Relaxed surfaces of RbYO2 (R-3m)

Miller indices refer to the conventional cell with roughly a = 3.5 Å, c = 19.3 Å. A slab's termination, or an adsorbate's site, needn't be the most stable one. Unless it was free, the lattice is the bulk crystal's, which may come from another functional.

A (10-14) slab (12 O, 6 Rb and 6 Y atoms), relaxed in r2SCAN+rVV10:
24
Lattice="3.469 0 0 0 7.6114 0 0 0 29.1712" pbc="T T F"
Rb 1.735 2.812 7.874
O 0 5.204 8.094
O 0 0.531 8.449
Y 1.735 6.588 8.353
O 1.735 6.768 10.522
Y 0 0.699 10.732
Rb 0 4.402 10.753
O 1.735 2.157 10.989
O 0 0.734 13.046
Y 1.735 2.224 13.315
Rb 1.735 6.039 13.288
O 0 3.724 13.566
O 1.735 2.306 15.605
Y 0 3.807 15.856
Rb 0 7.603 15.883
O 1.735 5.296 16.126
O 0 3.874 18.182
Rb 1.735 1.628 18.419
Y 1.735 5.331 18.439
O 0 6.874 18.65
O 1.735 5.499 20.722
Y 0 7.054 20.818
O 1.735 0.827 21.077
Rb 0 3.218 21.297

A (0001) slab (8 O, 4 Rb and 4 Y atoms), relaxed in r2SCAN+rVV10:
16
Lattice="3.469 0 0 0 6.0085 0 0 0 28.8442" pbc="T T F"
Rb 0 0.152 8.239
O 1.735 5.094 9.988
O 0 1.941 10.119
Y 0 3.986 11.096
Y 1.735 1.016 11.27
O 1.735 3.054 12.29
O 0 5.971 12.365
Rb 1.735 4.974 14.389
Rb 0 2.036 14.456
O 1.735 1.039 16.479
O 0 3.956 16.554
Y 0 5.994 17.574
Y 1.735 3.023 17.748
O 1.735 5.069 18.725
O 0 1.916 18.856
Rb 1.735 0.849 20.605

A (10-17) slab (28 O, 14 Rb and 14 Y atoms), relaxed in r2SCAN+rVV10:
56
Lattice="6.9381 0 0 -1.7345 9.5408 0 0 0 30.1658" pbc="T T F"
Rb 5.203 9.008 7.779
O -0.067 7.269 8.856
O 3.536 7.27 8.858
Y 1.735 5.855 9.129
Y 5.205 5.749 9.239
O 0.03 4.376 9.297
O 3.439 4.387 9.306
Rb 5.166 2.133 9.816
Rb 1.763 2.173 9.787
O -0.003 0.066 10.753
O 3.472 0.071 10.863
Y 0.01 8.138 10.969
Y 3.461 8.13 10.975
O 1.733 6.597 11.174
O 5.206 6.576 11.25
Rb 0.021 4.382 12.084
Rb 3.449 4.385 12.09
O 1.734 2.266 12.877
O 5.204 2.272 12.862
Y 0 0.769 13.015
Y 3.468 0.761 13.031
O -0.011 8.793 13.177
O 3.48 8.791 13.184
Rb 1.73 6.635 14.06
Rb 5.207 6.639 14.062
O 3.464 4.463 14.934
O 0.005 4.467 14.956
Y 1.735 2.951 15.089
Y 5.204 2.96 15.076
O -0.005 1.443 15.21
O 3.474 1.448 15.232
Rb -0.004 8.812 16.104
Rb 3.473 8.817 16.106
O 1.723 6.661 16.982
O 5.215 6.658 16.989
Y 3.47 5.149 17.134
Y 0 5.142 17.151
O 1.734 3.638 17.304
O 5.204 3.644 17.289
Rb -0.021 1.528 18.081
Rb 3.489 1.525 18.075
O -0.002 8.876 18.916
O 3.471 8.854 18.992
Y 1.743 7.321 19.191
Y 5.194 7.313 19.196
O 3.466 5.839 19.302
O 0.003 5.844 19.413
Rb 1.772 3.777 20.349
Rb 5.175 3.737 20.379
Y 1.733 0.162 20.927
O -0.03 1.535 20.869
O 3.499 1.524 20.86
Y 5.204 0.055 21.036
O 1.667 8.181 21.307
O 5.271 8.182 21.31
Rb 0 6.443 22.387

A (10-11) slab (20 O, 10 Rb and 10 Y atoms), relaxed in r2SCAN+rVV10:
40
Lattice="6.7749 0 0 1.7763 6.7068 0 0 0 30.7447" pbc="T T F"
Rb 2.443 6.539 7.408
O 2.689 1.014 8.677
O 3.583 4.503 8.703
Y 4.11 2.505 9.511
Y 5.12 5.816 9.583
O 5.08 0.477 10.24
O 5.91 3.786 10.286
Rb 0.806 1.605 10.713
Rb 1.701 4.912 10.748
O 3.449 2.666 11.586
O 4.371 6.028 11.613
Y 4.3 0.664 12.42
Y 5.172 4.004 12.426
O 5.953 2.014 13.22
O 6.84 5.364 13.215
Rb 1.769 3.117 13.849
Rb 2.664 6.475 13.84
O 3.486 0.873 14.553
O 4.366 4.225 14.565
Y 5.164 2.221 15.372
Y 6.052 5.574 15.372
O 5.962 0.217 16.179
O 6.841 3.569 16.191
Rb 1.783 1.325 16.895
Rb 2.664 4.674 16.905
O 4.375 2.428 17.525
O 5.264 5.785 17.53
Y 5.155 0.438 18.318
Y 6.028 3.778 18.325
O 7.732 5.121 19.132
O 6.879 1.776 19.159
Rb 2.747 2.837 20.031
Rb 3.628 6.237 19.997
O 4.417 0.656 20.459
O 5.248 3.965 20.505
Y 6.217 1.937 21.234
Y 6.984 5.332 21.162
O 8.521 6.645 22.042
O 7.638 3.428 22.067
Rb 2.885 4.61 23.337

A (10-14) slab (16 O, 8 Rb and 8 Y atoms), relaxed in r2SCAN+rVV10 with the first 8 atoms held:
32
Lattice="3.469 0 0 0 7.6114 0 0 0 34.2804" pbc="T T F"
O 1.735 2.305 15.614
Rb 0 0 15.863
Y 0 3.806 15.863
O 1.735 5.306 16.112
O 0 3.887 18.168
Rb 1.735 1.581 18.417
Y 1.735 5.387 18.417
O 0 6.887 18.667
Rb 1.735 2.811 7.876
O 0 5.203 8.096
Y 1.735 6.587 8.354
O 0 0.531 8.451
O 1.735 6.768 10.522
Y 0 0.699 10.734
Rb 0 4.4 10.752
O 1.735 2.156 10.991
O 0 0.735 13.048
Y 1.735 2.226 13.315
Rb 1.735 6.031 13.287
O 0 3.722 13.565
O 1.735 5.47 20.715
Rb 0 3.161 20.993
Y 0 6.967 20.965
O 1.735 0.846 21.233
O 0 7.036 23.29
Y 1.735 0.882 23.547
Rb 1.735 4.792 23.528
O 0 2.425 23.758
O 1.735 1.051 25.829
Y 0 2.606 25.927
O 1.735 3.99 26.185
Rb 0 6.382 26.404
